Relaxed structures from a DFT study of these cases:
- butyl(dimethylamino)dimethylsilane adsorbed on bare Cu(111)
- the reaction SiMe2(nBu)(NMe2) → C8H20NSi* + H* (by C-H scission; SiMe2(nBu)(NMe2) = butyl(dimethylamino)dimethylsilane) on bare Cu(111)
- the reaction SiMe2(nBu)(NMe2) → SiMe2(nBu)* + NMe2* (SiMe2(nBu)(NMe2) = butyl(dimethylamino)dimethylsilane) on bare Cu(111)

They can include metastable forms and reference structures, such as a clean host or a free molecule. Learned potentials proposed many of the starting structures, and made any amorphous part.

A slab (C8Cu108H21NSi), relaxed in r2SCAN+rVV10 with the first 54 atoms held:
139
Lattice="13.0813 0 0 -6.5407 11.3288 0 0 0 30" pbc="T T F"
Cu 2.907 0 6
Cu 7.267 0 6
Cu 11.628 0 6
Cu 0.727 1.259 6
Cu 5.087 1.259 6
Cu 9.448 1.259 6
Cu -1.454 2.518 6
Cu 2.907 2.518 6
Cu 7.267 2.518 6
Cu 0.727 3.776 6
Cu 5.087 3.776 6
Cu 9.448 3.776 6
Cu -1.454 5.035 6
Cu 2.907 5.035 6
Cu 7.267 5.035 6
Cu -3.634 6.294 6
Cu 0.727 6.294 6
Cu 5.087 6.294 6
Cu -1.454 7.552 6
Cu 2.907 7.552 6
Cu 7.267 7.552 6
Cu -3.634 8.811 6
Cu 0.727 8.811 6
Cu 5.087 8.811 6
Cu -5.814 10.07 6
Cu -1.454 10.07 6
Cu 2.907 10.07 6
Cu 1.454 0 8.056
Cu 5.814 0 8.056
Cu 10.174 0 8.056
Cu -0.727 1.259 8.056
Cu 3.634 1.259 8.056
Cu 7.994 1.259 8.056
Cu 1.454 2.518 8.056
Cu 5.814 2.518 8.056
Cu 10.174 2.518 8.056
Cu -0.727 3.776 8.056
Cu 3.634 3.776 8.056
Cu 7.994 3.776 8.056
Cu -2.907 5.035 8.056
Cu 1.454 5.035 8.056
Cu 5.814 5.035 8.056
Cu -0.727 6.294 8.056
Cu 3.634 6.294 8.056
Cu 7.994 6.294 8.056
Cu -2.907 7.552 8.056
Cu 1.454 7.552 8.056
Cu 5.814 7.552 8.056
Cu -5.087 8.811 8.056
Cu -0.727 8.811 8.056
Cu 3.634 8.811 8.056
Cu -2.907 10.07 8.056
Cu 1.454 10.07 8.056
Cu 5.814 10.07 8.056
Cu 4.354 0 10.084
Cu 13.08 -0.001 10.093
Cu 2.181 1.262 10.092
Cu 6.54 1.26 10.089
Cu 10.897 1.253 10.083
Cu 0.003 2.513 10.088
Cu 4.369 2.504 10.116
Cu 8.722 2.513 10.085
Cu -2.169 3.793 10.137
Cu 2.184 3.781 10.084
Cu 6.539 3.773 10.091
Cu -0.026 5.033 10.135
Cu 4.364 5.036 10.093
Cu 8.728 5.051 10.115
Cu -2.171 6.273 10.144
Cu 2.178 6.293 10.087
Cu 6.539 6.291 10.091
Cu -0.035 7.549 10.125
Cu -4.354 7.553 10.093
Cu 4.362 7.552 10.097
Cu -2.172 8.816 10.119
Cu 2.183 8.807 10.087
Cu 6.54 8.815 10.09
Cu -4.351 10.055 10.117
Cu -0.001 10.068 10.081
Cu 4.361 10.069 10.094
Cu 2.16 11.322 10.115
Cu 2.886 0.01 12.121
Cu 0.726 1.247 12.132
Cu 9.448 1.251 12.123
Cu 2.914 2.515 12.131
Cu 7.274 2.536 12.121
Cu 11.634 2.468 12.1
Cu 0.76 3.745 12.103
Cu 5.088 3.78 12.133
Cu 9.431 3.762 12.105
Cu 2.913 5.032 12.125
Cu 7.254 5.039 12.128
Cu 0.75 6.292 12.106
Cu 5.081 6.289 12.137
Cu 2.916 7.549 12.128
Cu 7.229 7.56 12.105
Cu 0.738 8.802 12.091
Cu 5.078 8.812 12.135
Cu -1.437 10.106 12.142
Cu 2.905 10.065 12.13
Cu 7.257 10.066 12.134
Cu 5.085 11.314 12.136
Cu 7.274 0.012 12.178
Cu 5.087 1.274 12.18
Cu 9.424 6.297 12.154
Cu -1.482 7.554 12.221
Cu -3.634 8.834 12.164
Cu -1.418 4.976 12.347
H 5.809 0.02 13.103
C -2.722 7.449 13.904
H -3.647 6.852 14.088
H -2.988 8.442 14.304
H 0.793 7.103 14.396
H 10.535 3.112 14.565
N -1.426 4.906 14.558
H -0.305 9.361 14.647
H -0.187 3.204 14.71
H 9.555 4.578 14.688
H 0.686 4.742 14.716
H 2.17 9.155 14.721
H 7.685 0.107 14.978
C 10.491 4.113 15.008
C -0.213 4.237 15.071
Si -1.548 6.626 15.099
C 0.171 7.344 15.274
C 0.191 8.86 15.491
C 1.603 9.419 15.626
C 1.627 10.928 15.819
H 2.65 11.305 15.884
H 10.481 4.008 16.1
H 0.654 6.846 16.124
H -0.203 4.215 16.17
H -0.392 9.125 16.382
H 2.114 8.919 16.457
H 1.098 11.219 16.73
H -3.354 6.315 16.813
C -2.317 6.656 16.81
H -2.311 7.681 17.189
H -1.755 6.044 17.521

A slab (C8Cu108H21NSi), relaxed in r2SCAN+rVV10 with the first 54 atoms held:
139
Lattice="13.0813 0 0 -6.5407 11.3288 0 0 0 30" pbc="T T F"
Cu 2.907 0 6
Cu 7.267 0 6
Cu 11.628 0 6
Cu 0.727 1.259 6
Cu 5.087 1.259 6
Cu 9.448 1.259 6
Cu -1.454 2.518 6
Cu 2.907 2.518 6
Cu 7.267 2.518 6
Cu 0.727 3.776 6
Cu 5.087 3.776 6
Cu 9.448 3.776 6
Cu -1.454 5.035 6
Cu 2.907 5.035 6
Cu 7.267 5.035 6
Cu -3.634 6.294 6
Cu 0.727 6.294 6
Cu 5.087 6.294 6
Cu -1.454 7.552 6
Cu 2.907 7.552 6
Cu 7.267 7.552 6
Cu -3.634 8.811 6
Cu 0.727 8.811 6
Cu 5.087 8.811 6
Cu -5.814 10.07 6
Cu -1.454 10.07 6
Cu 2.907 10.07 6
Cu 1.454 0 8.056
Cu 5.814 0 8.056
Cu 10.174 0 8.056
Cu -0.727 1.259 8.056
Cu 3.634 1.259 8.056
Cu 7.994 1.259 8.056
Cu 1.454 2.518 8.056
Cu 5.814 2.518 8.056
Cu 10.174 2.518 8.056
Cu -0.727 3.776 8.056
Cu 3.634 3.776 8.056
Cu 7.994 3.776 8.056
Cu -2.907 5.035 8.056
Cu 1.454 5.035 8.056
Cu 5.814 5.035 8.056
Cu -0.727 6.294 8.056
Cu 3.634 6.294 8.056
Cu 7.994 6.294 8.056
Cu -2.907 7.552 8.056
Cu 1.454 7.552 8.056
Cu 5.814 7.552 8.056
Cu -5.087 8.811 8.056
Cu -0.727 8.811 8.056
Cu 3.634 8.811 8.056
Cu -2.907 10.07 8.056
Cu 1.454 10.07 8.056
Cu 5.814 10.07 8.056
Cu -0.003 0.005 10.095
Cu 8.718 0 10.089
Cu 6.535 1.249 10.08
Cu 2.176 1.26 10.092
Cu 10.901 1.264 10.093
Cu -0.005 2.521 10.09
Cu 4.36 2.514 10.088
Cu 8.727 2.531 10.118
Cu 2.191 3.793 10.118
Cu 6.553 3.792 10.117
Cu 10.87 3.778 10.141
Cu 0.003 5.029 10.086
Cu 4.361 5.038 10.094
Cu 8.715 5.03 10.131
Cu -2.173 6.289 10.085
Cu 2.183 6.292 10.091
Cu 4.368 7.55 10.099
Cu 0.008 7.55 10.09
Cu 8.716 7.555 10.08
Cu -2.179 8.81 10.093
Cu 2.194 8.792 10.117
Cu 6.535 8.811 10.091
Cu -4.364 10.074 10.091
Cu -0.002 10.062 10.088
Cu 4.359 10.071 10.096
Cu -2.186 11.321 10.092
Cu 6.537 6.268 10.166
Cu 2.903 0.008 12.134
Cu 11.629 0.009 12.13
Cu 5.066 1.24 12.124
Cu 9.457 1.234 12.118
Cu 0.724 1.27 12.131
Cu 7.229 2.442 12.073
Cu -1.452 2.518 12.139
Cu 2.902 2.513 12.123
Cu 0.725 3.776 12.126
Cu 5.073 3.758 12.097
Cu -1.432 5.045 12.122
Cu 0.72 6.29 12.117
Cu -3.588 6.37 12.071
Cu -1.431 7.571 12.128
Cu 7.279 7.587 12.109
Cu -3.628 8.844 12.125
Cu 0.73 8.808 12.123
Cu 5.089 8.832 12.123
Cu -5.81 10.091 12.122
Cu -1.452 10.07 12.134
Cu 2.908 10.065 12.125
Cu 0.726 11.3 12.124
Cu 2.913 5.058 12.191
Cu 5.061 6.291 12.198
Cu 2.92 7.525 12.192
Cu 9.454 3.773 12.28
Cu 7.27 5.049 12.284
N 8.353 4.4 13.844
H 7.241 2.597 14.149
H 9.447 6.208 14.169
H 5.198 8.763 14.314
Si 3.532 6.281 14.367
H 6.044 6.264 14.57
C 7.755 3.388 14.718
C 8.995 5.374 14.729
H 7.563 8.192 14.712
H 6.86 10.605 14.743
H 2.145 4.205 14.828
H 3.87 3.837 14.898
H 2.419 8.513 14.863
H 1.266 7.18 14.951
C 3.118 4.596 15.132
C 5.224 6.746 15.123
C 2.296 7.472 15.169
H 8.519 2.898 15.336
H 9.796 4.906 15.317
C 5.491 8.242 15.25
H 7.007 3.84 15.385
H 8.267 5.812 15.425
C 6.946 8.591 15.533
C 7.179 10.088 15.657
H -4.848 10.324 15.812
H 4.844 8.675 16.022
H 5.229 6.281 16.12
H 3.1 4.74 16.22
H 2.449 7.416 16.254
H 7.277 8.075 16.442
H 6.607 10.511 16.487
